Relaxed point defects in VCrMo2Si2Al6 (P1)

Each is one defect in a periodic cell, named by the atoms that it adds and removes. Nearby atoms may have rearranged, and its site needn't be the most stable one. Unless it was free, the lattice is the bulk crystal's, which may come from another functional.

One V vacancy (Al48Cr8Mo16Si16V7, net moment 2.2 μB), relaxed in r2SCAN:
95
Lattice="-12.0567 0.0325 -0.0077 0.8401 -0.0218 -12.073 -6.4218 -9.5971 6.0167" pbc="T T T"
Si -9.285 -0.602 -11.649
Si -3.215 -0.635 -11.541
Al -4.417 -1.792 -9.583
Al -10.472 -1.682 -9.565
Al -7.513 -0.566 -9.602
Al -1.371 -0.572 -9.567
Al -6.581 -2.951 -8.658
Si -9.473 -4.157 -8.551
Al -12.587 -2.923 -8.611
Si -3.434 -4.188 -8.545
Mo -14.69 -6.591 -7.561
Mo -8.661 -6.583 -7.571
Cr -11.527 -5.371 -7.577
Mo -8.65 -1.776 -7.552
Cr -5.514 -0.581 -7.586
Cr -5.492 -5.42 -7.549
Mo -2.629 -1.797 -7.544
Cr -11.538 -0.577 -7.499
Al -10.664 -7.817 -6.574
Al -7.668 -4.199 -6.568
Al -10.659 -3.006 -6.555
Al -4.634 -3.029 -6.56
Al -4.662 -7.959 -6.455
Al -13.697 -4.204 -6.544
Al -12.776 -6.611 -5.577
Al -6.785 -6.613 -5.618
Al -12.792 -1.818 -5.572
Al -6.751 -1.818 -5.577
Si -3.661 -5.484 -5.544
Si -9.679 -5.438 -5.531
Si -9.698 -0.621 -5.53
Si -3.665 -0.634 -5.527
Mo -14.869 -7.807 -4.552
V -11.694 -9 -4.523
Mo -8.886 -7.828 -4.544
V -11.709 -4.194 -4.525
V -5.688 -4.228 -4.537
Mo -8.864 -3.033 -4.545
Mo -2.852 -3.039 -4.534
Al -13.912 -5.369 -3.552
Al -7.894 -0.571 -3.551
Al -10.866 -6.571 -3.537
Al -4.806 -6.612 -3.523
Al -7.88 -5.42 -3.535
Al -10.854 -1.767 -3.54
Al -4.849 -1.774 -3.544
Al -1.87 -0.581 -3.543
Al -13.023 -7.75 -2.608
Al -6.983 -7.828 -2.618
Al -6.984 -2.98 -2.607
Al -13.029 -2.929 -2.603
Si -9.833 -8.98 -2.495
Si -15.885 -8.937 -2.486
Si -9.859 -4.172 -2.503
Si -3.854 -4.181 -2.499
Cr -5.922 -5.412 -1.568
Cr -11.956 -0.569 -1.594
Mo -15.08 -6.554 -1.497
Mo -9.07 -6.578 -1.5
Cr -11.949 -5.36 -1.54
Mo -9.032 -1.784 -1.524
Mo -3.053 -1.777 -1.511
Cr -5.925 -0.575 -1.538
Al -5.081 -7.836 -0.576
Al -11.071 -2.976 -0.561
Al -14.092 -8.992 -0.509
Al -8.049 -9.004 -0.506
Al -11.086 -7.813 -0.542
Al -14.126 -4.2 -0.512
Al -8.075 -4.202 -0.486
Al -5.049 -3.026 -0.51
Al -13.204 -1.836 0.376
Al -13.194 -6.605 0.47
Al -7.156 -6.606 0.469
Si -10.12 -5.409 0.503
Si -4.097 -5.439 0.514
Al -7.17 -1.816 0.479
V -12.112 -8.986 1.504
V -6.078 -9.005 1.513
Mo -15.33 -7.808 1.484
Mo -9.294 -7.817 1.493
V -12.142 -4.152 1.494
V -6.108 -4.187 1.514
Mo -9.336 -2.964 1.49
Mo -3.228 -2.999 1.509
Al -11.295 -6.55 2.483
Al -5.274 -6.562 2.491
Al -8.296 -5.37 2.487
Al -14.329 -5.347 2.495
Al -13.441 -7.738 3.423
Si -10.269 -8.956 3.541
Si -16.319 -8.941 3.545
Al -7.378 -7.772 3.489
Al -14.495 -8.984 5.519
Al -8.449 -8.992 5.547

One Mo vacancy (Al48Cr8Mo15Si16V8, net moment 1.7 μB), relaxed in r2SCAN:
95
Lattice="-12.0567 0.0325 -0.0077 0.8401 -0.0218 -12.073 -6.4218 -9.5971 6.0167" pbc="T T T"
Si -3.272 -0.633 -11.553
Al -4.436 -1.772 -9.582
Al -7.45 -0.606 -9.581
Al -1.42 -0.584 -9.566
Al -10.463 -1.763 -9.518
Al -6.585 -2.991 -8.621
Al -12.619 -2.943 -8.622
Si -9.446 -4.179 -8.521
Si -3.433 -4.167 -8.527
Mo -14.67 -6.547 -7.566
Cr -11.529 -5.376 -7.582
Cr -5.504 -5.381 -7.6
Mo -8.652 -1.766 -7.554
Cr -5.515 -0.593 -7.553
Mo -8.616 -6.599 -7.54
Mo -2.632 -1.79 -7.541
Cr -11.557 -0.575 -7.517
Al -10.66 -7.813 -6.565
Al -10.665 -3.001 -6.561
Al -4.661 -3.002 -6.558
Al -13.673 -4.198 -6.529
Al -7.643 -4.232 -6.508
Al -13.714 -8.994 -6.428
Al -4.466 -7.867 -6.391
Al -12.834 -6.678 -5.569
Si -3.711 -5.339 -5.632
Al -12.792 -1.798 -5.578
Al -6.775 -1.805 -5.57
Al -6.666 -6.688 -5.535
Si -9.705 -5.432 -5.533
Si -9.7 -0.608 -5.539
Si -3.664 -0.622 -5.53
V -5.671 -9.066 -4.538
V -11.697 -9.022 -4.546
Mo -8.858 -7.812 -4.549
V -11.748 -4.215 -4.539
V -5.647 -4.245 -4.487
Mo -8.88 -3.011 -4.542
Mo -2.853 -3.012 -4.539
Al -4.587 -6.742 -3.646
Al -10.903 -6.605 -3.573
Al -7.888 -5.384 -3.581
Al -13.918 -5.295 -3.522
Al -10.866 -1.761 -3.539
Al -4.853 -1.763 -3.531
Al -7.905 -0.563 -3.535
Al -1.879 -0.574 -3.537
Al -13.113 -7.744 -2.749
Al -6.921 -7.755 -2.648
Al -7.013 -2.953 -2.599
Al -13.024 -2.911 -2.599
Si -16.049 -8.965 -2.524
Si -9.877 -8.987 -2.543
Si -9.872 -4.176 -2.515
Si -3.843 -4.161 -2.488
Cr -11.949 -5.365 -1.557
Cr -5.898 -5.394 -1.615
Cr -11.98 -0.556 -1.57
Mo -9.052 -6.585 -1.54
Mo -15.083 -6.523 -1.512
Mo -3.047 -1.774 -1.5
Mo -9.078 -1.741 -1.487
Cr -5.94 -0.565 -1.539
Al -14.125 -8.96 -0.574
Al -11.084 -7.805 -0.577
Al -11.101 -3.056 -0.56
Al -8.067 -8.996 -0.539
Al -5.034 -7.846 -0.527
Al -14.09 -4.164 -0.502
Al -8.069 -4.198 -0.498
Al -5.064 -3.005 -0.52
Al -13.187 -6.605 0.448
Al -7.146 -6.615 0.445
Si -10.103 -5.434 0.5
Si -4.08 -5.428 0.493
Al -13.183 -1.775 0.486
Al -7.182 -1.793 0.473
Si -10.33 -0.768 0.471
V -12.124 -8.98 1.481
V -6.092 -9.002 1.528
Mo -15.307 -7.811 1.489
Mo -9.282 -7.817 1.484
V -12.134 -4.177 1.532
V -6.107 -4.183 1.52
Mo -9.317 -3.024 1.499
Mo -3.267 -3.029 1.503
Al -11.28 -6.568 2.504
Al -5.253 -6.565 2.484
Al -14.34 -5.358 2.487
Al -8.298 -5.384 2.478
Si -10.269 -8.955 3.543
Al -13.44 -7.756 3.461
Al -7.375 -7.76 3.471
Si -16.292 -8.917 3.557
Al -8.477 -9.011 5.56

One Cr vacancy (Al48Cr7Mo16Si16V8, net moment 3.4 μB), relaxed in r2SCAN:
95
Lattice="-12.0567 0.0325 -0.0077 0.8401 -0.0218 -12.073 -6.4218 -9.5971 6.0167" pbc="T T T"
Si -3.281 -0.671 -11.573
Si -9.292 -0.633 -11.578
Al -10.465 -1.762 -9.588
Al -4.423 -1.786 -9.554
Al -7.488 -0.576 -9.588
Al -1.446 -0.606 -9.609
Al -12.602 -2.962 -8.646
Al -6.594 -2.953 -8.623
Si -9.46 -4.178 -8.545
Si -3.402 -4.19 -8.522
Mo -14.67 -6.575 -7.553
Cr -11.528 -5.388 -7.581
Cr -5.495 -5.383 -7.564
Cr -11.543 -0.556 -7.592
Cr -5.512 -0.57 -7.571
Mo -8.655 -6.601 -7.549
Mo -8.665 -1.78 -7.55
Mo -2.6 -1.784 -7.547
Al -10.674 -7.837 -6.583
Al -4.643 -7.838 -6.579
Al -10.674 -3.022 -6.576
Al -4.604 -3.002 -6.565
Al -13.668 -4.192 -6.537
Al -7.683 -4.221 -6.544
Al -12.774 -6.62 -5.571
Al -12.754 -1.779 -5.573
Al -6.759 -1.837 -5.588
Al -6.725 -6.638 -5.525
Si -3.653 -5.451 -5.514
Si -9.684 -5.444 -5.519
Si -9.725 -0.621 -5.536
Si -3.653 -0.623 -5.525
Mo -14.93 -7.8 -4.55
Mo -8.899 -7.839 -4.563
V -5.691 -4.188 -4.604
V -11.691 -9.003 -4.52
V -5.644 -8.985 -4.503
V -11.7 -4.178 -4.514
Mo -8.893 -3.027 -4.543
Mo -2.803 -3.017 -4.548
Al -4.836 -1.795 -3.568
Al -7.91 -0.571 -3.561
Al -10.88 -6.572 -3.538
Al -13.893 -5.357 -3.55
Al -7.85 -5.391 -3.529
Al -10.873 -1.739 -3.528
Al -1.859 -0.586 -3.532
Al -4.88 -6.481 -3.42
Al -6.99 -2.935 -2.656
Al -13.025 -7.759 -2.608
Al -7.031 -7.786 -2.629
Si -3.867 -4.202 -2.584
Al -13.025 -2.931 -2.583
Si -9.844 -8.972 -2.498
Si -15.889 -8.938 -2.508
Si -9.832 -4.171 -2.476
Cr -5.939 -0.587 -1.556
Mo -15.07 -6.581 -1.523
Mo -9.089 -6.584 -1.514
Cr -11.945 -5.355 -1.529
Mo -9.037 -1.785 -1.505
Mo -3.084 -1.817 -1.513
Cr -11.958 -0.55 -1.534
Al -14.1 -9.003 -0.507
Al -8.053 -8.978 -0.49
Al -11.075 -7.803 -0.524
Al -5.039 -7.812 -0.537
Al -14.155 -4.201 -0.529
Al -7.997 -4.231 -0.481
Al -5.083 -3.121 -0.539
Al -11.074 -2.99 -0.541
Al -13.199 -6.613 0.449
Al -7.161 -6.577 0.427
Al -13.207 -1.809 0.439
Si -4.087 -5.46 0.526
Si -10.085 -5.412 0.513
Al -7.151 -1.835 0.482
V -12.123 -8.997 1.499
V -6.084 -8.977 1.491
Mo -15.313 -7.811 1.498
Mo -9.297 -7.818 1.507
V -12.135 -4.175 1.488
Mo -9.307 -3.007 1.496
Mo -3.272 -3.03 1.497
V -6.097 -4.185 1.595
Al -11.304 -6.559 2.483
Al -5.279 -6.582 2.479
Al -14.331 -5.367 2.474
Al -8.299 -5.38 2.487
Al -13.442 -7.757 3.438
Al -7.41 -7.772 3.439
Si -10.291 -8.977 3.53
Si -16.308 -8.949 3.535
Al -14.506 -8.991 5.545
Al -8.485 -9.01 5.539

One Al vacancy (Al47Cr8Mo16Si16V8, net moment 0.4 μB), relaxed in r2SCAN:
95
Lattice="-12.0567 0.0325 -0.0077 0.8401 -0.0218 -12.073 -6.4218 -9.5971 6.0167" pbc="T T T"
Si -3.305 -0.669 -11.565
Si -9.233 -0.616 -11.567
Al -10.46 -1.802 -9.636
Al -1.458 -0.603 -9.602
Al -4.448 -1.757 -9.526
Al -7.484 -0.575 -9.55
Al -12.628 -2.983 -8.706
Si -9.468 -4.206 -8.583
Al -6.592 -2.969 -8.592
Si -3.423 -4.178 -8.503
Cr -11.554 -5.418 -7.66
Mo -14.642 -6.566 -7.568
Mo -8.687 -6.61 -7.569
Mo -8.706 -1.811 -7.564
Cr -11.533 -0.599 -7.605
Cr -5.508 -5.367 -7.528
Mo -2.6 -1.795 -7.545
Cr -5.511 -0.545 -7.528
Al -10.691 -7.863 -6.599
Al -4.603 -7.822 -6.562
Al -10.712 -3.075 -6.597
Al -4.621 -2.995 -6.551
Al -13.644 -4.179 -6.547
Al -7.716 -4.245 -6.541
Al -6.763 -6.667 -5.602
Al -12.738 -6.588 -5.563
Al -6.795 -1.851 -5.6
Al -12.759 -1.799 -5.563
Si -9.779 -0.667 -5.568
Si -9.748 -5.467 -5.539
Si -3.625 -5.433 -5.546
Si -3.633 -0.622 -5.522
V -5.67 -9.041 -4.551
Mo -14.85 -7.824 -4.575
V -5.692 -4.225 -4.573
Mo -8.934 -3.028 -4.561
V -11.696 -8.977 -4.495
Mo -8.885 -7.84 -4.545
V -11.723 -4.186 -4.477
Mo -2.818 -3.04 -4.537
Al -4.817 -6.601 -3.611
Al -7.896 -5.401 -3.599
Al -4.852 -1.791 -3.591
Al -7.943 -0.581 -3.606
Al -10.849 -6.567 -3.484
Al -13.929 -5.385 -3.526
Al -10.889 -1.782 -3.478
Al -1.845 -0.598 -3.515
Al -7.019 -2.963 -2.659
Al -6.891 -7.784 -2.586
Al -13.032 -7.74 -2.562
Si -9.831 -8.971 -2.48
Si -15.912 -8.911 -2.508
Si -9.849 -4.168 -2.476
Si -3.873 -4.177 -2.535
Al -13.048 -2.953 -2.545
Cr -5.935 -5.342 -1.667
Cr -5.95 -0.587 -1.604
Mo -15.179 -6.606 -1.532
Mo -8.96 -6.588 -1.502
Cr -11.959 -5.347 -1.514
Mo -9.052 -1.759 -1.516
Mo -3.082 -1.794 -1.514
Cr -11.962 -0.543 -1.496
Al -5.113 -3.032 -0.571
Al -14.19 -9.036 -0.531
Al -8.026 -9.021 -0.502
Al -11.024 -7.765 -0.519
Al -14.193 -4.244 -0.496
Al -8.018 -4.178 -0.504
Al -11.057 -2.98 -0.509
Al -13.253 -6.679 0.419
Al -6.992 -6.634 0.429
Si -4.232 -5.519 0.424
Si -10.046 -5.411 0.504
Al -13.239 -1.848 0.45
Al -7.16 -1.768 0.475
V -12.125 -9.025 1.438
Mo -15.502 -7.832 1.413
Mo -9.212 -7.816 1.491
V -12.156 -4.229 1.452
V -6.091 -4.152 1.547
Mo -9.26 -3.018 1.493
Mo -3.346 -3.037 1.483
V -6.059 -8.999 1.552
Al -11.293 -6.607 2.406
Al -14.409 -5.369 2.399
Al -8.258 -5.396 2.49
Al -5.296 -6.533 2.579
Al -13.484 -7.761 3.319
Si -10.287 -8.973 3.49
Al -7.414 -7.767 3.504
Si -16.301 -8.945 3.563
Al -14.459 -8.956 5.503
Al -8.529 -9.037 5.542

One Si vacancy (Al48Cr8Mo16Si15V8, net moment 0.5 μB), relaxed in r2SCAN:
95
Lattice="-12.0567 0.0325 -0.0077 0.8401 -0.0218 -12.073 -6.4218 -9.5971 6.0167" pbc="T T T"
Si -9.271 -0.622 -11.528
Si -3.244 -0.635 -11.547
Al -4.442 -1.786 -9.572
Al -1.449 -0.598 -9.556
Al -10.416 -1.703 -9.487
Al -7.619 -0.535 -9.472
Al -6.575 -2.985 -8.662
Al -12.616 -2.95 -8.626
Si -9.437 -4.209 -8.505
Si -3.428 -4.192 -8.531
Mo -14.669 -6.572 -7.571
Mo -8.63 -6.613 -7.556
Cr -11.541 -5.39 -7.589
Cr -5.495 -5.417 -7.597
Cr -5.547 -0.584 -7.564
Mo -8.612 -1.919 -7.498
Mo -2.652 -1.805 -7.534
Cr -11.606 -0.607 -7.485
Al -10.656 -7.828 -6.569
Al -4.626 -7.849 -6.6
Al -4.667 -3.052 -6.551
Al -10.7 -3.037 -6.563
Al -13.706 -4.203 -6.529
Al -7.627 -4.233 -6.519
Al -12.773 -6.628 -5.593
Al -6.715 -6.638 -5.561
Si -9.697 -0.65 -5.578
Si -3.679 -5.478 -5.528
Si -9.683 -5.449 -5.54
Al -12.815 -1.833 -5.547
Al -6.763 -1.811 -5.547
Si -3.701 -0.649 -5.516
Mo -14.877 -7.797 -4.595
V -11.734 -9.012 -4.532
V -5.672 -9.01 -4.549
Mo -8.858 -7.836 -4.547
V -11.705 -4.196 -4.513
V -5.666 -4.228 -4.465
Mo -8.893 -3.04 -4.535
Mo -2.878 -3.031 -4.529
Al -13.922 -5.349 -3.584
Al -10.882 -1.75 -3.55
Al -10.859 -6.586 -3.548
Al -7.89 -5.395 -3.547
Al -4.87 -1.77 -3.512
Al -7.924 -0.576 -3.541
Al -1.873 -0.583 -3.538
Al -4.767 -6.687 -3.435
Al -6.994 -7.777 -2.589
Al -13.043 -7.705 -2.631
Al -7.02 -2.959 -2.581
Al -13.041 -2.937 -2.602
Si -9.876 -8.98 -2.519
Si -9.871 -4.167 -2.488
Si -3.809 -4.157 -2.459
Cr -11.954 -5.367 -1.564
Cr -5.918 -5.358 -1.558
Mo -9.063 -6.588 -1.515
Mo -15.035 -6.429 -1.483
Mo -9.091 -1.773 -1.498
Mo -3.048 -1.772 -1.495
Cr -11.96 -0.563 -1.527
Cr -5.953 -0.571 -1.507
Al -14.269 -8.989 -0.716
Al -4.969 -7.847 -0.675
Al -8.115 -9.027 -0.504
Al -11.076 -7.817 -0.546
Al -14.088 -4.162 -0.469
Al -8.081 -4.205 -0.478
Al -11.108 -3.005 -0.532
Al -5.08 -2.984 -0.514
Al -7.126 -6.651 0.425
Al -13.179 -6.638 0.44
Si -10.119 -5.436 0.5
Si -4.1 -5.416 0.502
Al -13.188 -1.788 0.495
Al -7.219 -1.794 0.526
V -6.079 -9.007 1.423
V -12.155 -8.997 1.466
Mo -15.322 -7.82 1.451
Mo -9.287 -7.825 1.49
V -12.11 -4.163 1.546
V -6.098 -4.194 1.513
Mo -9.335 -3.03 1.51
Mo -3.276 -3.008 1.514
Al -11.289 -6.574 2.491
Al -5.249 -6.577 2.469
Al -14.333 -5.357 2.467
Al -8.299 -5.397 2.463
Al -13.443 -7.751 3.413
Al -7.388 -7.776 3.415
Si -10.291 -8.967 3.527
Si -16.332 -8.941 3.501
Al -14.532 -8.981 5.505
Al -8.477 -8.999 5.526
